Relaxed crystal structures

TmPtScO5 (P3m1), relaxed in r2SCAN:
{"group": "P3m1", "cell": {"a": 3.277, "c": 10.177}, "sites": [["Tm", "1a", 0, 0, 0], ["Pt", "1b", "1/3", "2/3", 0.369], ["Sc", "1c", "2/3", "1/3", 0.7121], ["O", "1a", 0, 0, 0.2861], ["O", "1a", 0, 0, 0.6498], ["O", "1b", "1/3", "2/3", 0.8543], ["O", "1c", "2/3", "1/3", 0.0818], ["O", "1c", "2/3", "1/3", 0.4524]]}

TmPtScO5 (Pbam), relaxed in r2SCAN:
{"group": "Pbam", "cell": {"a": 6.804, "b": 8.751, "c": 6.186}, "sites": [["Tm", "4g", 0.1033, 0.1669, 0], ["Pt", "4f", 0, 0.5, 0.2466], ["Sc", "4h", 0.4231, 0.3351, 0.5], ["O", "4e", 0, 0, 0.2649], ["O", "4g", 0.1641, 0.4257, 0], ["O", "4h", 0.1384, 0.3999, 0.5], ["O", "8i", 0.3648, 0.2045, 0.2273]]}

TmPtScO5 (P3m1), relaxed in r2SCAN:
{"group": "P3m1", "cell": {"a": 7.105, "c": 8.7}, "sites": [["Tm", "1a", 0, 0, 0], ["Pt", "3d", 0.4979, 0.5021, -0.0004], ["Pt", "1b", "1/3", "2/3", 0.3311], ["Tm", "3d", 0.8386, 0.1614, 0.3339], ["Sc", "1c", "2/3", "1/3", 0.6847], ["Sc", "3d", 0.1589, 0.8411, 0.6738], ["O", "1a", 0, 0, 0.2553], ["O", "1a", 0, 0, 0.7503], ["O", "3d", 0.4877, 0.5123, 0.2341], ["O", "3d", 0.498, 0.502, 0.7677], ["O", "3d", 0.8128, 0.1872, 0.056], ["O", "3d", 0.1843, 0.8157, 0.9505], ["O", "3d", 0.8187, 0.1813, 0.5763], ["O", "3d", 0.1908, 0.8092, 0.4391]]}

TmPtScO5 (C2/c), relaxed in r2SCAN:
{"group": "C2/c", "cell": {"a": 11.885, "b": 10.584, "c": 6.142, "beta": 101.58}, "sites": [["Pt", "4e", 0, 0.9296, 0.25], ["Pt", "4c", 0.25, 0.25, 0], ["Tm", "4e", 0, 0.2425, 0.25], ["Tm", "4e", 0, 0.5752, 0.25], ["Sc", "8f", 0.2642, 0.9036, 0.9659], ["O", "8f", 0.0816, 0.9287, 0.9728], ["O", "8f", 0.0794, 0.2161, 0.923], ["O", "8f", 0.0626, 0.5973, 0.952], ["O", "8f", 0.2054, 0.2677, 0.2941], ["O", "8f", 0.2062, 0.5768, 0.3653]]}

TmPtScO5 (Cm), relaxed in r2SCAN:
{"group": "Cm", "cell": {"a": 12.546, "b": 7.061, "c": 17.301, "beta": 90.61}, "sites": [["Tm", "2a", 0, 0, 0], ["Tm", "4b", 0.2581, 0.2496, 0.0043], ["Pt", "2a", 0.4937, 0, 0.0093], ["O", "2a", 0.351, 0, 0.0556], ["O", "2a", 0.8434, 0, 0.0486], ["O", "4b", 0.0369, 0.2663, 0.0747], ["O", "4b", 0.2351, 0.2464, 0.1271], ["Sc", "2a", 0.312, 0, 0.1699], ["Sc", "2a", 0.8119, 0, 0.1662], ["Sc", "4b", 0.0968, 0.255, 0.1854], ["O", "2a", 0.1612, 0, 0.2217], ["O", "2a", 0.669, 0, 0.2236], ["O", "4b", 0.3884, 0.2545, 0.2286], ["O", "4b", 0.0718, 0.2552, 0.3048], ["Sc", "2a", 0.1423, 0, 0.3399], ["Sc", "2a", 0.6372, 0, 0.3437], ["Sc", "4b", 0.4165, 0.2502, 0.3445], ["O", "2a", 0.4726, 0, 0.3826], ["O", "2a", -0.0119, 0, 0.3869], ["O", "4b", 0.75, 0.281, 0.3807], ["O", "2a", 0.6784, 0, 0.4674], ["O", "4b", 0.3978, 0.2784, 0.4798], ["Tm", "2a", 0.4903, 0, 0.5065], ["Pt", "2a", 0.9884, 0, 0.5042], ["Pt", "4b", 0.7433, 0.25, 0.4993], ["O", "2a", 0.3039, 0, 0.5335], ["O", "4b", 0.5872, 0.2816, 0.5298], ["O", "2a", 0.493, 0, 0.6309], ["O", "2a", 0.9735, 0, 0.6184], ["O", "4b", 0.7502, 0.2167, 0.6157], ["Pt", "2a", 0.8271, 0, 0.6688], ["Tm", "2a", 0.3265, 0, 0.6692], ["Tm", "4b", 0.5788, 0.2501, 0.6702], ["O", "2a", 0.3504, 0, 0.8054], ["O", "4b", 0.0682, 0.2836, 0.8066], ["O", "2a", 0.1629, 0, 0.7121], ["O", "2a", 0.6852, 0, 0.7236], ["O", "4b", 0.9009, 0.2176, 0.721], ["Tm", "2a", 0.165, 0, 0.8382], ["Pt", "2a", 0.6635, 0, 0.8395], ["Pt", "4b", 0.4141, 0.2495, 0.8359], ["O", "2a", 0.9774, 0, 0.8668], ["O", "4b", 0.2598, 0.2826, 0.8672], ["O", "2a", 0.1656, 0, 0.9641], ["O", "2a", 0.6424, 0, 0.9588], ["O", "4b", 0.4287, 0.2175, 0.9503]]}

TmPtScO5 (P1), relaxed in r2SCAN:
{"group": "P1", "cell": {"a": 7.165, "b": 7.153, "c": 9.386, "alpha": 77.83, "beta": 113.15, "gamma": 120.82}, "sites": [["Tm", "1a", 0, 0, 0], ["Pt", "1a", 0.496, 0.5029, -0.0011], ["Pt", "1a", 0.4929, 0.0017, 0.0019], ["Pt", "1a", -0.0012, 0.5058, 0.0031], ["Pt", "1a", 0.4972, 0.6669, 0.3372], ["Tm", "1a", -0.0131, 0.1642, 0.3174], ["Tm", "1a", 0.0082, 0.665, 0.354], ["Tm", "1a", 0.5067, 0.1608, 0.3468], ["Sc", "1a", 0.9787, 0.3432, 0.6772], ["Sc", "1a", 0.4933, 0.8495, 0.683], ["Sc", "1a", 0.5086, 0.3338, 0.6724], ["Sc", "1a", 0.0159, 0.8242, 0.6933], ["O", "1a", 0.8371, 0.1886, 0.0567], ["O", "1a", 0.8387, 0.6231, 0.0642], ["O", "1a", 0.4064, 0.1914, 0.0634], ["O", "1a", 0.1264, -0.003, 0.2543], ["O", "1a", 0.5928, 0.5212, 0.2348], ["O", "1a", 0.5914, 0.9588, 0.2307], ["O", "1a", 0.153, 0.5225, 0.2301], ["O", "1a", 0.4083, 0.8052, 0.4473], ["O", "1a", 0.3797, 0.368, 0.4442], ["O", "1a", 0.852, 0.8288, 0.4532], ["O", "1a", 0.8964, 0.3205, 0.4351], ["O", "1a", 0.137, 0.6737, 0.6129], ["O", "1a", 0.6215, 0.1677, 0.5994], ["O", "1a", 0.8475, 0.5087, 0.7695], ["O", "1a", 0.3696, 0.0394, 0.7684], ["O", "1a", 0.8867, 0.9947, 0.7459], ["O", "1a", 0.4049, 0.485, 0.7637], ["O", "1a", 0.1569, 0.8176, 0.9531], ["O", "1a", 0.1512, 0.3813, 0.9374], ["O", "1a", 0.5881, 0.818, 0.9385]]}

TmPtScO5 (P3m1), relaxed in r2SCAN:
{"group": "P3m1", "cell": {"a": 7.027, "c": 17.769}, "sites": [["Tm", "1a", 0, 0, 0], ["Pt", "3d", 0.5001, 0.4999, -0.0003], ["Pt", "1b", "1/3", "2/3", 0.1636], ["Tm", "3d", 0.8335, 0.1665, 0.1653], ["Sc", "1c", "2/3", "1/3", 0.3331], ["Sc", "3d", 0.1694, 0.8306, 0.3345], ["Sc", "1a", 0, 0, 0.4983], ["Sc", "3d", 0.4993, 0.5007, 0.512], ["Tm", "1b", "1/3", "2/3", 0.6699], ["Pt", "3d", 0.8327, 0.1673, 0.6674], ["Pt", "1c", "2/3", "1/3", 0.8336], ["Tm", "3d", 0.1663, 0.8337, 0.8342], ["O", "3d", 0.8118, 0.1882, 0.0326], ["O", "1a", 0, 0, 0.1219], ["O", "3d", 0.4786, 0.5214, 0.1119], ["O", "1c", "2/3", "1/3", 0.2126], ["O", "3d", 0.1823, 0.8177, 0.2167], ["O", "1b", "1/3", "2/3", 0.3378], ["O", "3d", 0.8334, 0.1666, 0.321], ["O", "1c", "2/3", "1/3", 0.4529], ["O", "3d", 0.1641, 0.8359, 0.4487], ["O", "1b", "1/3", "2/3", 0.5478], ["O", "3d", 0.8487, 0.1513, 0.5545], ["O", "3d", 0.52, 0.48, 0.636], ["O", "3d", 0.1457, 0.8543, 0.6993], ["O", "1b", "1/3", "2/3", 0.7925], ["O", "3d", 0.8126, 0.1874, 0.7807], ["O", "1a", 0, 0, 0.8766], ["O", "3d", 0.5219, 0.4781, 0.887], ["O", "3d", 0.1876, 0.8124, 0.9674]]}

TmPtScO5 (Cm), relaxed in r2SCAN:
{"group": "Cm", "cell": {"a": 12.179, "b": 7.043, "c": 17.694, "beta": 89.94}, "sites": [["Sc", "2a", 0, 0, 0], ["Pt", "2a", 0.4972, 0, 0.0006], ["Pt", "4b", 0.2474, 0.2494, 0.0004], ["Pt", "2a", 0.331, 0, 0.1642], ["Tm", "2a", 0.8316, 0, 0.1631], ["Tm", "4b", 0.5807, 0.251, 0.1639], ["Sc", "2a", 0.6642, 0, 0.3315], ["Sc", "2a", 0.1663, 0, 0.3347], ["Sc", "4b", 0.9131, 0.2531, 0.3347], ["Sc", "2a", -0.0028, 0, 0.5023], ["Tm", "2a", 0.4969, 0, 0.5155], ["Tm", "4b", 0.2473, 0.2497, 0.5151], ["Sc", "2a", 0.3283, 0, 0.6768], ["Pt", "2a", 0.8304, 0, 0.6743], ["Pt", "4b", 0.5809, 0.2498, 0.6744], ["Pt", "2a", 0.6641, 0, 0.8374], ["Sc", "2a", 0.1636, 0, 0.8373], ["Tm", "4b", 0.9142, 0.2496, 0.8375], ["O", "2a", 0.8108, 0, 0.0313], ["O", "4b", 0.5904, 0.2213, 0.0313], ["O", "2a", -0.0019, 0, 0.1164], ["O", "2a", 0.4768, 0, 0.1129], ["O", "4b", 0.7583, 0.7185, 0.1129], ["O", "2a", 0.6644, 0, 0.211], ["O", "2a", 0.1787, 0, 0.2165], ["O", "4b", 0.907, 0.2715, 0.2165], ["O", "2a", 0.3309, 0, 0.3392], ["O", "2a", 0.831, 0, 0.3211], ["O", "4b", 0.5809, 0.2502, 0.3208], ["O", "2a", 0.6638, 0, 0.4514], ["O", "2a", 0.1592, 0, 0.4495], ["O", "4b", 0.9161, 0.243, 0.4496], ["O", "2a", 0.3301, 0, 0.5605], ["O", "2a", 0.8487, 0, 0.5609], ["O", "4b", 0.5711, 0.2775, 0.5609], ["O", "2a", 0.516, 0, 0.6457], ["O", "4b", 0.7383, 0.7771, 0.6456], ["O", "2a", 0.1444, 0, 0.7052], ["O", "4b", 0.9232, 0.2228, 0.7042], ["O", "2a", 0.3244, 0, 0.7954], ["O", "2a", 0.8115, 0, 0.787], ["O", "4b", 0.5927, 0.2237, 0.7868], ["O", "2a", 0.0036, 0, 0.8809], ["O", "2a", 0.5174, 0, 0.8881], ["O", "4b", 0.7351, 0.7778, 0.8883], ["O", "2a", 0.1838, 0, 0.9692], ["O", "4b", 0.905, 0.2772, 0.9704]]}

TmPtScO5 (P-1), relaxed in r2SCAN:
{"group": "P-1", "cell": {"a": 6.265, "b": 7.108, "c": 9.158, "alpha": 78.82, "beta": 70.34, "gamma": 90.03}, "sites": [["Tm", "2i", 0.2362, 0.1196, 0.0286], ["Tm", "2i", 0.2462, 0.6195, 0.0091], ["Pt", "2i", 0.4165, 0.5356, 0.3489], ["Pt", "2i", 0.4166, 0.0396, 0.3508], ["Sc", "2i", 0.0395, 0.2136, 0.6567], ["Sc", "2i", 0.1172, 0.7078, 0.6667], ["O", "2i", 0.0148, 0.3494, 0.0998], ["O", "2i", 0.018, 0.8436, 0.1187], ["O", "2i", 0.1258, 0.5112, 0.3076], ["O", "2i", 0.1258, 0.0838, 0.3069], ["O", "2i", 0.2627, 0.7725, 0.4099], ["O", "2i", 0.2972, 0.0166, 0.5936], ["O", "2i", 0.2989, 0.4381, 0.5909], ["O", "2i", 0.4325, 0.6966, 0.7126], ["O", "2i", 0.4577, 0.9294, 0.8848], ["O", "2i", 0.4621, 0.3799, 0.8911]]}
